Relaxed structures: amorphous Al37Ta35Hf28 oxide

A learned potential made each cell by melting and quenching, and DFT then relaxed it at 0 K.

A cell of the glass, with its volume free (Al12Hf9O66Ta12), relaxed in r2SCAN+rVV10:
99
Lattice="11.0943 0 0 0 11.0943 0 0 0 11.0943" pbc="T T T"
O 4.421 5.551 0.007
Ta 9.877 1.109 0.216
Hf 3.343 0.621 0.269
O 8.483 2.436 0.663
O 1.583 4.781 0.746
O 5.496 8.763 0.883
Ta 5.755 4.347 1.008
O 0.022 2.534 1.115
Al 11.041 4.293 1.06
O 9.072 6.857 1.348
O 3.006 7.512 1.283
O 6.1 6.291 1.408
O 6.204 2.262 1.538
Ta 3.04 5.529 1.511
O 10.25 0.274 1.832
O 4.586 0.191 1.914
O 4.146 3.963 1.941
O 2.159 0.978 1.973
Al 7.977 2.782 2.35
O 7.288 4.4 2.273
O 0.539 7.572 2.27
Al 5.258 9.49 2.414
O 10.7 4.992 2.651
O 6.712 10.491 2.843
Al 5.933 1.024 2.897
Ta 10.05 6.864 2.883
Hf 0.364 1.535 2.968
O 3.627 9.495 3.241
Al 3.282 0.227 3.263
O 9.561 2.748 3.289
O 2.685 5.987 3.282
Hf 6.817 6.161 3.321
Hf 2.244 7.994 3.338
O 9.281 8.698 3.44
O 6.342 8.131 3.494
O 7.35 1.776 3.699
Al 7.597 9.317 3.768
O 0.826 9.491 3.873
O 8.663 5.903 4.049
O 4.704 0.91 4.256
O 5.425 5.293 4.334
O 1.927 0.796 4.355
O 10.232 0.626 4.579
O 0.627 2.978 4.555
Al 8.796 1.823 4.744
Hf 10.295 4.443 4.72
Ta 10.329 9.801 4.729
O 10.983 6.535 4.86
O 8.252 9.964 5.233
O 2.712 7.814 5.301
O 8.805 3.461 5.601
O 2.956 3.544 5.749
Ta 1.96 1.988 5.853
Al 4.954 0.986 6.028
Hf 4.696 4.517 5.961
O 8.142 1.277 6.311
O 5.594 2.624 6.318
O 10.716 8.946 6.309
O 3.33 1.016 6.64
Ta 10.647 6.984 6.748
O 8.782 7.085 6.658
Al 7.69 10.751 6.703
O 10.707 4.963 6.807
O 5.896 10.754 6.778
O 6.44 4.887 6.973
Hf 7.453 3.053 7.144
O 3.89 5.901 7.124
Ta 3.032 7.565 7.087
O 6.051 7.823 7.123
O 0.729 1.552 7.263
O 3.748 9.197 7.62
O 1.275 7.288 7.652
Hf 7.26 6.491 7.794
Al 5.479 9.322 7.853
O 8.259 10.017 8.089
O 8.506 4.374 8.317
O 7.17 1.889 8.742
O 0.995 3.851 8.774
O 10.11 6.532 8.754
Ta 10.294 4.552 8.877
Ta 0.841 1.958 9.108
O 6.124 9.188 9.518
O 10.129 2.632 9.643
O 6.827 6.612 9.749
Al 7.82 9.779 9.711
O 3.783 7.649 9.785
O 2.448 1.836 10.013
O 0.058 0.433 10.091
O 5.177 0.92 10.47
O 6.311 3.674 10.456
O 8.95 8.747 10.463
Ta 6.793 1.777 10.551
O 0.853 7.876 10.559
O 8.138 0.233 10.684
Hf 10.143 7.293 10.674
Ta 5.409 7.406 10.728
O 10.24 5.079 10.784
Al 2.482 8.312 10.822
O 2.745 10.006 10.946

A cell of the glass, with its volume free (Al13Hf10O67Ta11), relaxed in r2SCAN+rVV10:
101
Lattice="10.622 0 0 0 10.622 0 0 0 10.622" pbc="T T T"
O 4.605 2.999 0.09
Hf 10.612 0.725 0.155
Ta 0.691 3.929 0.268
O 6.89 4.574 0.416
Al 3.197 7.557 0.351
O 7.269 6.967 0.56
O 1.394 7.522 0.572
Al 3.423 0.002 0.843
O 5.16 0.433 0.93
Ta 8.524 5.602 1.07
O 8.984 1.069 1.232
O 3.487 6.013 1.23
O 0.815 2.28 1.307
Hf 7.188 10.468 1.367
Hf 5.56 6.007 1.454
O 3.526 8.968 1.491
O 6.832 2.094 1.617
O 3.128 1.486 1.851
O 9.693 6.714 1.936
Ta 4.901 2.292 1.964
O 9.352 3.906 1.976
O 1.298 4.727 1.963
Hf 0.17 8.384 1.974
O 0.818 10.392 1.975
O 8.806 9.243 2.266
O 4.771 4.24 2.356
O 6.248 9.229 2.633
O 7.276 5.595 2.679
Ta 8.454 2.2 2.873
Hf 3.06 5.41 3.129
Hf 1.56 1.168 3.167
Al 0.243 3.874 3.175
O 4.625 6.878 3.259
O 1.711 7.124 3.283
Hf 4.532 8.875 3.421
O 7.912 0.568 3.569
O 10.251 2.181 3.614
O 3.228 10.469 3.688
O 5.222 2.101 3.792
O 1.903 3.231 3.87
O 7.563 3.4 4.104
O 10.351 8.378 4.057
O 10.223 5.2 4.21
Ta 8.363 9.243 4.176
Hf 8.166 5.526 4.435
O 7.987 7.433 4.4
Al 5.805 3.537 4.705
O 4.178 4.404 4.816
Ta 0.636 6.874 4.9
O 1.312 0.307 5.09
O 2 5.52 5.209
O 6.778 9.488 5.178
Al 3.113 0.055 5.453
O 6.51 5.242 5.476
O 4.292 9.255 5.628
O 9.429 9.984 5.733
Ta 2.507 3.676 5.779
O 3.435 1.789 5.86
O 1.486 8.221 6.125
O 9.761 6.591 6.268
O 5.774 3.181 6.49
O 0.939 3.264 6.65
Ta 0.437 9.994 6.574
O 4.119 6.532 6.732
Al 6.031 9.527 6.71
O 8.865 1.869 7.002
Ta 5.362 5.167 7.044
Al 4.732 1.924 7.071
O 5.894 0.626 7.163
O 2.654 10.21 7.235
Hf 3.345 8.203 7.34
O 3.438 4.152 7.393
O 0.689 0.963 7.739
Al 10.3 2.668 7.765
O 7.634 9.523 7.818
O 9.409 4.262 7.858
O 6.599 6.286 7.946
O 5.18 8.705 8.048
Ta 7.729 0.913 8.055
Ta 9.676 6.062 8.102
O 0.002 8.982 8.18
Al 2.311 0.764 8.509
O 3.66 1.883 8.509
O 0.746 6.505 8.615
O 5.311 4.288 8.829
O 8.667 7.412 9.054
O 9.175 0.389 9.227
Al 3.691 3.563 9.21
O 2.702 8.193 9.241
Al 8.998 9.212 9.22
O 7.011 2.071 9.293
Hf 6.536 7.784 9.348
O 0.027 2.541 9.59
Al 0.912 8.075 9.562
O 2.207 4.174 9.908
Al 6.206 3.375 10.055
O 2.146 0.258 10.182
O 9.845 5.126 10.303
O 7.413 9.446 10.306
O 4.949 7.271 10.455
O 10.296 9.162 10.57

A cell of the glass, with its volume free (Al12Hf9O66Ta12), relaxed in r2SCAN+rVV10:
99
Lattice="10.6949 0 0 0 10.6949 0 0 0 10.6949" pbc="T T T"
O 3.668 5.902 0.042
Al 4.74 7.658 0.124
O 5.96 8.96 0.202
O 4.681 3.699 0.256
Ta 8.824 3.826 0.395
Al 9.975 7.905 0.421
Hf 9.583 0.715 0.578
O 5.594 1.004 0.578
O 10.417 9.583 0.563
O 2.564 10.064 0.557
O 10.486 2.748 0.702
O 6.116 6.305 0.675
O 8.025 2.167 0.842
O 8.398 7.855 1.09
Al 4.532 2.211 1.217
Al 3.327 4.526 1.287
O 1.661 5.11 1.333
O 9.599 5.324 1.28
O 0.925 7.642 1.28
O 2.846 2.691 1.532
Al 7.136 9.075 1.604
O 4.041 7.996 1.733
O 8.082 10.567 1.688
O 0.589 0.717 1.943
Al 1.142 2.414 1.884
Ta 1.355 9.582 1.872
O 7.462 4.337 2.035
Al 6.779 1.102 2.14
Hf 7.771 6.333 2.331
O 5.515 2.421 2.643
O 4.137 5.031 2.747
O 5.889 10.244 2.703
O 6.564 7.884 2.847
Hf 0.427 5.459 2.936
O 2.911 9.77 3.129
O 0.764 3.39 3.304
Ta 4.73 8.836 3.253
O 9.588 6.753 3.36
O 7.584 1.845 3.686
O 0.666 9.201 3.745
Hf 6.656 3.65 3.842
O 1.951 6.273 3.91
O 7.563 5.545 4.341
O 9.049 10.604 4.323
Ta 3.639 5.666 4.432
O 4.529 7.326 4.446
O 1.697 1.319 4.812
Al 9.982 9.27 4.844
O 5.176 4.352 4.95
O 10.463 4.944 4.868
O 4.362 10.004 5.004
Hf 2.246 10.108 5.112
O 2.669 3.966 5.347
Ta 9.111 6.277 5.304
O 8.776 8.107 5.328
Ta 8.287 1.183 5.381
O 9.802 2.374 5.41
Ta 0.886 2.987 5.351
O 7.386 3.152 5.99
O 6.786 0.253 6.235
O 0.414 9.668 6.207
O 2.534 8.225 6.337
O 4.69 1.808 6.42
O 3.958 5.841 6.588
Hf 4.305 3.673 6.652
O 10.545 6.975 6.712
Ta 4.966 10.637 6.733
O 9.183 0.343 7.026
O 0.719 4.078 7.118
O 8.641 5.37 7.073
O 2.979 10.61 7.111
O 0.968 1.739 7.223
O 5.06 8.65 7.155
Al 1.017 8.196 7.27
Ta 3.801 7.394 7.628
Al 0.169 0.195 7.659
Ta 7.627 3.809 7.814
O 5.788 4.303 8.041
Hf 10.51 5.547 8.165
O 3.169 3.492 8.308
O 1.814 6.792 8.31
O 7.47 2.089 8.427
Al 8.459 0.7 8.551
O 1.027 9.529 8.554
Ta 1.48 2.952 8.696
O 4.873 0.019 8.804
O 5.19 6.689 8.956
O 9.397 3.89 9.063
Hf 2.819 10.312 9.233
O 10.066 0.923 9.281
O 1.127 4.652 9.604
O 3.394 8.259 9.583
O 2.068 1.442 9.67
O 10.384 6.907 9.751
O 7.771 10.452 9.765
O 7.358 4.531 9.917
Ta 5.543 5.151 10.006
Al 6.062 10.508 10.085
Hf 1.748 6.492 10.403

A cell of the glass, with its volume free (Al13Hf10O67Ta11), relaxed in r2SCAN+rVV10:
101
Lattice="10.8784 0 0 0 10.8784 0 0 0 10.8784" pbc="T T T"
Al 1.642 1.845 0.391
O 4.278 5.322 0.529
O 9.546 5.265 0.575
O 5.073 2.821 0.713
O 8.989 10.737 0.734
O 0.096 2.588 0.765
Al 9.349 3.41 0.831
Ta 0.148 6.585 0.854
O 2.097 7.17 0.86
Ta 5.791 6.358 1.128
O 7.986 2.221 1.22
Ta 5.563 9.49 1.208
Hf 0.026 10.33 1.272
O 10.035 8.297 1.551
O 6.953 8.122 1.678
O 2.415 3.1 1.761
O 1.708 0.806 1.895
O 4.597 7.673 1.873
O 3.763 9.915 1.943
Al 2.864 8.24 2.092
Ta 4.159 3.608 2.218
O 6.332 10.81 2.214
O 1.402 9.283 2.364
Hf 8.19 0.76 2.534
O 6.312 5.234 2.506
Al 8.568 8.205 2.537
O 9.74 3.497 2.629
O 0.235 6.228 2.698
O 10.295 0.736 2.817
Hf 0.637 2.442 2.885
O 3.715 5.176 3.172
O 8.467 9.73 3.368
O 8.546 6.692 3.512
Ta 2.448 10.637 3.481
O 4.641 2.556 3.635
Hf 9.961 5.084 3.809
O 2.881 7.932 3.869
O 0.843 4.065 4.12
O 1.985 1.472 4.256
Al 3.608 6.4 4.335
O 7.756 1.185 4.481
O 8.144 4.197 4.515
Hf 6.909 5.781 4.47
O 4.015 10.853 4.511
O 5.24 6.977 4.8
O 1.5 9.763 4.993
Al 8.327 10.325 5.056
Ta 3.82 1.692 5.478
O 9.437 8.924 5.527
Hf 7.214 2.757 5.627
O 2.33 6.191 5.559
Al 2.148 8.081 5.607
O 6.784 9.636 5.608
O 3.115 3.507 5.691
O 9.741 0.337 5.826
O 10.317 5.654 5.794
O 7.548 7.083 5.946
Ta 1.513 4.371 6.024
O 6.142 4.574 5.996
Al 0.09 9.847 6.074
O 5.547 1.849 6.182
O 0.28 2.855 6.294
Ta 5.791 8.236 6.286
Ta 9.568 7.298 6.453
O 3.746 8.366 6.499
O 0.564 8.082 6.571
O 3.041 1.134 7.064
O 8.563 2.694 7.087
Ta 10.295 1.483 7.386
O 0.657 10.848 7.466
Al 5.901 5.144 7.694
O 5.501 6.878 7.731
O 1.686 4.616 7.841
O 5.59 9.385 7.927
O 8.918 7.616 8.119
O 7.553 5.085 8.321
Al 8.68 3.784 8.453
O 4.919 4.063 8.602
O 9.106 0.636 8.67
O 10.022 4.895 8.746
Ta 3.981 8.129 8.675
O 2.56 9.31 8.75
Hf 2.193 0.393 8.801
O 0.271 2.419 8.826
O 6.388 1.473 9.062
O 3.168 6.546 9.114
Al 5.681 10.691 9.069
Al 0.711 4.126 9.175
O 4.127 0.442 9.49
Hf 8.784 6.296 9.643
Hf 4.661 2.508 9.696
O 2.613 2.359 9.906
O 8.673 3.046 10.012
O 10.375 7.387 10.161
Hf 8.044 1.078 10.255
O 4.781 8.513 10.358
O 1.032 0.214 10.515
O 1.249 5.069 10.62
O 7.012 6.338 10.62
O 6.544 10.342 10.568
Al 2.793 5.913 10.66

A cell of the glass, with its volume free (Al12Hf9O66Ta12), relaxed in r2SCAN+rVV10:
99
Lattice="10.5704 0 0 0 10.5704 0 0 0 10.5704" pbc="T T T"
O 5.769 0.902 0.039
O 0.23 2.181 0.076
Ta 4.045 0.006 0.346
O 1.558 7.316 0.286
O 2.062 10.442 0.515
Hf 0.387 9.194 0.611
O 3.171 2.065 0.658
O 4.376 5.792 0.731
Al 6.351 2.464 0.933
O 7.148 6.19 0.937
O 9.727 0.115 1.038
O 2.259 4.622 1.046
O 7.918 3.359 1.081
O 6.644 8.506 1.31
Al 2.64 6.447 1.427
Ta 9.443 1.915 1.593
O 7.473 1.193 1.747
O 4.89 3.304 1.666
O 10.295 3.86 1.69
Hf 8.737 5.107 1.847
Ta 5.632 6.788 1.971
O 3.844 7.662 2.08
O 4.633 10.19 2.094
O 9.826 6.828 2.305
O 0.891 9.1 2.589
O 0.809 1.503 2.681
Hf 2.768 2.855 2.701
Hf 6.939 10.1 2.691
O 1.895 6.405 3.092
Al 4.144 8.95 3.232
O 5.881 5.597 3.311
O 9.158 2.205 3.509
O 8.612 9.927 3.586
O 3.1 1.261 3.705
Ta 0.309 7.512 3.673
O 5.747 8.296 3.693
Ta 1.57 0.052 3.888
O 1.313 3.665 3.979
O 3.623 4.331 3.951
O 8.503 4.77 3.972
O 5.898 0.403 4.129
O 2.887 9.322 4.275
Al 0.128 2.481 4.451
Al 5.286 4.426 4.55
Al 2.08 5.18 4.502
O 6.392 3.084 4.567
O 9.17 7.585 4.697
Al 8.139 3.028 4.751
O 0.562 6.101 5.02
O 0.39 9.177 5.015
Al 8.598 6.021 5.22
Al 9.012 9.354 5.186
O 0.831 1.065 5.29
O 4.124 6.992 5.424
O 6.953 6.459 5.644
Ta 5.97 8.003 5.748
O 9.658 3.076 5.797
Ta 5.879 1.084 5.852
O 7.393 9.152 5.861
O 7.713 1.578 6.04
O 4.587 2.392 6.336
O 5.13 4.77 6.354
O 2.276 5.311 6.422
O 5.104 9.935 6.482
O 9.472 10.312 6.681
O 9.372 5.682 6.773
Al 0.579 5.99 6.846
O 2.472 9.788 6.839
Ta 3.899 6.136 7.106
Ta 0.665 9.659 7.16
O 0.531 7.73 7.284
Hf 9.373 1.792 7.472
O 5.264 7.6 7.547
O 7.287 3.864 7.721
Ta 5.505 3.371 7.826
O 0.626 0.961 8.026
O 5.984 1.434 7.98
Hf 3.969 9.27 8.04
O 2.93 7.395 8.292
Hf 8.697 5.068 8.527
O 9.974 3.473 8.587
O 4.284 4.782 8.653
O 0.703 5.722 8.698
O 7.419 6.594 8.878
O 3.52 0.529 8.966
Al 1.3 7.382 9.044
O 8.399 1.323 9.108
O 0.885 9.2 9.133
Al 6.876 0.572 9.226
O 6.972 9.403 9.178
O 2.326 3.373 9.372
Hf 1.784 1.427 9.602
O 5.642 3.255 9.876
O 4.381 8.976 10.066
Ta 7.543 7.925 10.161
Hf 0.508 4.204 10.287
O 9.394 5.349 10.43
O 9.315 8.207 10.411
Ta 3.918 3.952 10.56
